Relaxed structures: Pnma GdScO3(001) on F-43m InSb(110)

2 cells of GdScO3(001) on 3 of InSb(110), with [010] along [1-1-2]; the film is strained by +1.1% and −1.5% in the plane and +0.5% along its normal. The learned potential PET-MAD placed the film on the substrate, for up to three pairs of terminations. DFT then relaxed up to 6 Å on each side of the interface, with the rest of the substrate held and the rest of the film rigid, and the same atoms of each slab alone.

The interface (28 Gd, 30 In, 84 O, 30 Sb and 28 Sc atoms), relaxed in r2SCAN+rVV10:
200
Lattice="4.6157 6.5275 0 -9.2313 6.5275 0 0 0 56" pbc="T T F"
Sb -4.616 5.098 7.509
Sb 0 5.098 7.509
Sb -4.616 11.625 7.509
In -2.311 3.734 8.327
In 2.305 3.734 8.327
In -2.311 10.262 8.327
In -4.609 6.472 10.01
In 0.006 6.472 10.01
In -4.609 13 10.01
Sb -6.917 8.11 10.105
Sb -2.302 8.11 10.105
Sb 2.314 8.11 10.105
In -2.308 3.264 12.379
In 2.308 3.264 12.379
Sb -4.616 4.896 12.379
Sb 0 4.896 12.379
In -2.308 9.791 12.379
Sb -4.616 11.423 12.379
In 0 0 14.687
Sb -2.308 1.632 14.687
In -4.616 6.527 14.687
In 0 6.527 14.687
Sb -6.924 8.159 14.687
Sb -2.308 8.159 14.687
In -2.308 3.264 16.994
In 2.308 3.264 16.994
Sb -4.616 4.896 16.994
Sb 0 4.896 16.994
In -2.308 9.791 16.994
Sb -4.616 11.423 16.994
In 0 0 19.302
Sb -2.308 1.632 19.302
In -4.616 6.527 19.302
In 0 6.527 19.302
Sb -6.924 8.159 19.302
Sb -2.308 8.159 19.302
In -2.308 3.264 21.61
In 2.308 3.264 21.61
Sb -4.616 4.896 21.61
Sb 0 4.896 21.61
In -2.308 9.791 21.61
Sb -4.616 11.423 21.61
In 0 0 23.918
Sb -2.308 1.632 23.918
In -4.616 6.527 23.918
In 0 6.527 23.918
Sb -6.924 8.159 23.918
Sb -2.308 8.159 23.918
In -2.313 9.959 26.039
Sb -4.681 11.39 26.137
In 2.247 3.316 26.169
Sb -4.477 4.826 26.219
In -2.241 3.122 26.304
Sb -0.077 4.959 26.346
Sb -6.783 7.937 28.133
In -9.15 6.551 28.348
In -4.327 6.627 28.383
In -0.365 6.954 28.42
Sb -2.49 8.79 28.535
Sb -2.238 1.582 28.686
O -8.67 6.216 30.466
O -1.076 6.542 30.494
O -3.96 3.259 30.627
O -4.123 6.07 30.55
O -5.972 10.048 30.752
Gd -6.608 7.872 31.174
O 0.725 2.504 31.309
Sc -5.295 4.417 31.424
Sc -2.916 7.598 31.386
Gd 0.657 7.754 31.448
Gd -4.047 10.71 31.382
Sc -0.67 1.059 31.463
Gd -2.192 4.556 31.468
Sc 1.623 4.334 31.565
O 2.352 6.261 31.934
O -2.07 9.448 31.972
O -6.455 5.882 32.424
O -4.636 8.253 32.409
O -1.935 2.512 32.453
O -0.188 4.831 32.559
O -2.456 6.538 32.984
O -4.176 4.286 33.093
O 0.108 0.746 33.275
O 2.162 3.677 33.362
O 0.107 7.89 33.547
O -4.404 11.063 33.503
Gd 0.097 2.921 33.974
Gd -4.5 6.314 34.036
Sc -7.69 6.074 34.116
Sc -5.404 9.326 34.143
Sc -3.061 2.817 34.196
Gd 2.977 5.865 34.238
Sc -0.733 6.009 34.16
Gd -1.667 9.156 34.269
O -1.675 4.238 34.824
O -6.341 7.556 34.758
O 0.93 5.58 35.247
O 2.594 7.92 35.224
O -3.686 8.694 35.157
O -1.975 11.185 35.188
O -1.364 7.114 35.841
O 0.322 9.552 35.826
O -5.979 10.377 35.841
O -4.293 12.815 35.826
O 0.64 2.624 36.198
O -3.976 5.888 36.198
Gd 0.62 7.525 36.783
Gd -3.996 10.789 36.783
Sc -0.795 1.181 36.874
Sc -5.411 4.445 36.874
Sc 1.514 4.446 36.874
Sc -3.102 7.709 36.874
Gd -2.21 4.629 36.966
Gd -6.826 7.893 36.966
O 2.387 6.263 37.551
O -2.229 9.527 37.551
O -1.911 2.601 37.926
O -0.226 5.04 37.909
O -6.527 5.865 37.926
O -4.842 8.304 37.909
O 0.394 0.968 38.563
O 2.081 3.408 38.578
O -4.222 4.231 38.563
O -2.534 6.671 38.578
O 0.079 7.895 38.937
O -4.537 11.159 38.937
Gd 0.098 2.997 39.524
Gd -4.518 6.26 39.524
Sc -3.104 2.812 39.614
Sc -7.719 6.076 39.614
Sc -0.796 6.077 39.612
Sc -5.411 9.341 39.612
Gd 2.928 5.893 39.703
Gd -1.687 9.157 39.703
O -1.67 4.256 40.289
O -6.285 7.52 40.289
O 0.943 5.482 40.647
O -3.673 8.746 40.647
O 2.629 7.92 40.664
O -1.986 11.184 40.664
O -1.364 7.114 41.318
O 0.322 9.552 41.303
O -5.979 10.377 41.318
O -4.293 12.815 41.303
O 0.64 2.624 41.675
O -3.976 5.888 41.675
Gd 0.62 7.525 42.261
Gd -3.996 10.789 42.261
Sc -0.795 1.181 42.352
Sc -5.411 4.445 42.352
Sc 1.514 4.446 42.352
Gd -2.21 4.629 42.444
Sc -3.102 7.709 42.352
Gd -6.826 7.893 42.444
O 2.387 6.263 43.029
O -2.229 9.527 43.029
O -1.911 2.601 43.404
O -0.226 5.04 43.386
O -6.527 5.865 43.404
O -4.842 8.304 43.386
O 0.435 1.031 44.007
O 2.054 3.352 44.02
O -4.181 4.294 44.007
O -2.562 6.616 44.02
O 0.07 7.91 44.356
O -4.546 11.174 44.356
Gd 0.067 3.013 44.962
Gd -4.549 6.277 44.962
Sc -3.162 2.826 45.054
Sc -7.777 6.089 45.054
Sc -0.834 6.12 45.053
Sc -5.45 9.384 45.053
Gd 2.924 5.88 45.216
Gd -1.692 9.144 45.216
O -1.69 4.256 45.724
O -6.306 7.519 45.724
O -1.999 1.421 46.036
O -6.614 4.684 46.036
O 0.875 5.472 46.03
O -3.741 8.736 46.03
O -1.468 7.238 46.677
O 0.185 9.581 46.674
O -6.083 10.502 46.677
O -4.431 12.845 46.674
O 0.631 2.612 47.453
O -3.985 5.876 47.453
Gd 0.559 7.564 47.728
Gd -4.056 10.828 47.728
Sc -1.011 1.257 47.764
Sc -5.626 4.521 47.764
Gd -2.119 4.561 47.807
Sc 1.362 4.613 47.768
Gd -6.735 7.824 47.807
Sc -3.253 7.877 47.768
O 2.4 6.257 48.296
O -2.216 9.521 48.296
O -2.392 2.535 48.537
O -0.301 5.488 48.541
O -7.008 5.799 48.537
O -4.917 8.751 48.541

The strained slab of Pnma GdScO3(001) alone (28 Gd, 84 O and 28 Sc atoms), relaxed in r2SCAN+rVV10:
140
Lattice="4.6157 6.5275 0 -9.2313 6.5275 0 0 0 32" pbc="T T F"
O -3.841 3.15 7.012
O -8.364 6.309 7.032
O -1.358 6.66 7.013
O -5.846 9.871 7.032
O -4.342 6.138 7.161
Gd -6.459 7.634 7.535
O 0.827 2.481 7.601
Gd 0.533 7.586 7.742
Sc -5.208 4.381 7.8
Sc -2.973 7.539 7.801
Gd -4.027 10.808 7.818
Sc -0.514 1.026 7.88
Sc 1.753 4.23 7.883
Gd -2.172 4.602 7.966
O 2.419 6.251 8.03
O -2.157 9.488 8.14
O -1.786 2.537 8.884
O -0.096 4.921 8.885
O -6.415 5.784 8.948
O -4.701 8.208 8.945
O -4.136 4.234 9.49
O -2.476 6.577 9.491
O 0.129 0.765 9.72
O 2.215 3.711 9.724
O 0.105 7.887 9.859
O -4.406 11.077 9.929
Gd 0.144 2.965 10.364
Gd -4.523 6.268 10.432
Sc -3.032 2.768 10.561
Sc -0.728 6.021 10.563
Sc -7.675 6.07 10.557
Gd -1.674 9.149 10.642
Sc -5.389 9.298 10.559
Gd 2.996 5.846 10.656
O -1.655 4.233 11.198
O -6.344 7.55 11.202
O 0.937 5.554 11.634
O 2.569 7.884 11.641
O -3.662 8.742 11.594
O -1.976 11.156 11.606
O -1.361 7.106 12.247
O 0.325 9.544 12.232
O -5.976 10.37 12.247
O -4.29 12.808 12.232
O 0.642 2.617 12.604
O -3.973 5.88 12.604
Gd 0.623 7.517 13.189
Gd -3.993 10.781 13.189
Sc -0.793 1.173 13.28
Sc -5.408 4.437 13.28
Sc 1.517 4.438 13.28
Sc -3.099 7.702 13.28
Gd -2.207 4.621 13.372
Gd -6.823 7.885 13.372
O 2.39 6.256 13.957
O -2.226 9.519 13.957
O -1.908 2.594 14.332
O -0.223 5.033 14.315
O -6.524 5.857 14.332
O -4.839 8.296 14.315
O 0.397 0.96 14.969
O 2.084 3.4 14.984
O -4.219 4.224 14.969
O -2.531 6.664 14.984
O 0.082 7.887 15.343
O -4.534 11.151 15.343
Gd 0.101 2.989 15.93
Gd -4.515 6.253 15.93
Sc -3.101 2.805 16.02
Sc -7.716 6.069 16.02
Sc -0.793 6.07 16.019
Sc -5.408 9.334 16.019
Gd 2.931 5.885 16.109
Gd -1.685 9.149 16.109
O -1.667 4.249 16.696
O -6.282 7.512 16.696
O 0.946 5.475 17.053
O 2.632 7.912 17.07
O -3.67 8.738 17.053
O -1.983 11.176 17.07
O -1.361 7.106 17.724
O 0.325 9.544 17.71
O -5.976 10.37 17.724
O -4.29 12.808 17.71
O 0.642 2.617 18.081
O -3.973 5.88 18.081
Gd 0.623 7.517 18.667
Gd -3.993 10.781 18.667
Sc -0.793 1.173 18.758
Sc -5.408 4.437 18.758
Sc 1.517 4.438 18.758
Gd -2.207 4.621 18.85
Sc -3.099 7.702 18.758
Gd -6.823 7.885 18.85
O 2.39 6.256 19.435
O -2.226 9.519 19.435
O -1.908 2.594 19.81
O -0.223 5.033 19.793
O -6.524 5.857 19.81
O -4.839 8.296 19.793
O 0.438 1.023 20.413
O 2.057 3.345 20.426
O -4.178 4.287 20.413
O -2.559 6.609 20.426
O 0.073 7.903 20.762
O -4.543 11.166 20.762
Gd 0.07 3.006 21.368
Gd -4.546 6.27 21.368
Sc -3.159 2.818 21.46
Sc -7.775 6.082 21.46
Sc -0.831 6.113 21.459
Sc -5.447 9.376 21.459
Gd 2.927 5.872 21.622
Gd -1.689 9.136 21.622
O -1.687 4.248 22.13
O -6.303 7.512 22.13
O -1.996 1.413 22.442
O -6.611 4.677 22.442
O 0.877 5.465 22.436
O -3.738 8.728 22.436
O -1.465 7.231 23.083
O 0.188 9.574 23.08
O -6.08 10.495 23.083
O -4.428 12.837 23.08
O 0.634 2.604 23.86
O -3.982 5.868 23.86
Gd 0.562 7.557 24.134
Gd -4.053 10.821 24.134
Sc -1.008 1.249 24.171
Sc -5.623 4.513 24.171
Gd -2.116 4.553 24.214
Sc 1.365 4.606 24.174
Gd -6.732 7.817 24.214
Sc -3.251 7.87 24.174
O 2.403 6.249 24.702
O -2.213 9.513 24.702
O -2.39 2.527 24.943
O -0.298 5.48 24.947
O -7.005 5.791 24.943
O -4.914 8.744 24.947
